Relaxed structures from a DFT study of a 5-layer stack of WSe2 in AbA BaB AcA BaB AbA stacking; sites lettered from the bottom, anions in capitals

They can include metastable forms, forms that only their symmetry keeps from distorting, and reference structures, such as a clean host or a free molecule. Many lattices were held, and may come from another functional.

A free-standing sheet (10 Se and 5 W atoms), relaxed in r2SCAN+rVV10:
15
Lattice="2.8606 -1.6516 0 2.8606 1.6516 0 0 0 44" pbc="T T F"
Se 0 0 7.121
W 1.907 0 8.788
Se 0 0 10.457
Se 1.907 0 13.723
W 0 0 15.391
Se 1.907 0 17.059
Se 0 0 20.333
W 3.814 0 22
Se 0 0 23.667
Se 1.907 0 26.941
W 0 0 28.609
Se 1.907 0 30.277
Se 0 0 33.543
W 1.907 0 35.212
Se 0 0 36.879

A free-standing sheet (10 Se and 5 W atoms), relaxed in rev-vdW-DF2:
15
Lattice="2.857 -1.6495 0 2.857 1.6495 0 0 0 44" pbc="T T F"
Se 0 0 7.197
W 1.905 0 8.883
Se 0 0 10.572
Se 1.905 0 13.749
W 0 0 15.438
Se 1.905 0 17.126
Se 0 0 20.312
W 3.809 0 22
Se 0 0 23.688
Se 1.905 0 26.874
W 0 0 28.562
Se 1.905 0 30.251
Se 0 0 33.428
W 1.905 0 35.117
Se 0 0 36.803

A free-standing sheet (10 Se and 5 W atoms), relaxed in optB86b-vdW:
15
Lattice="2.855 -1.6483 0 2.855 1.6483 0 0 0 44" pbc="T T F"
Se 0 0 7.171
W 1.903 0 8.857
Se 0 0 10.547
Se 1.903 0 13.735
W 0 0 15.424
Se 1.903 0 17.113
Se 0 0 20.312
W 3.807 0 22
Se 0 0 23.688
Se 1.903 0 26.887
W 0 0 28.576
Se 1.903 0 30.265
Se 0 0 33.453
W 1.903 0 35.143
Se 0 0 36.829

A free-standing sheet (10 Se and 5 W atoms), relaxed in LDA:
15
Lattice="2.8167 -1.6262 0 2.8167 1.6262 0 0 0 44" pbc="T T F"
Se 0 0 7.481
W 1.878 0 9.151
Se 0 0 10.825
Se 1.878 0 13.891
W 0 0 15.565
Se 1.878 0 17.238
Se 0 0 20.328
W 3.756 0 22
Se 0 0 23.672
Se 1.878 0 26.762
W 0 0 28.435
Se 1.878 0 30.109
Se 0 0 33.175
W 1.878 0 34.849
Se 0 0 36.519
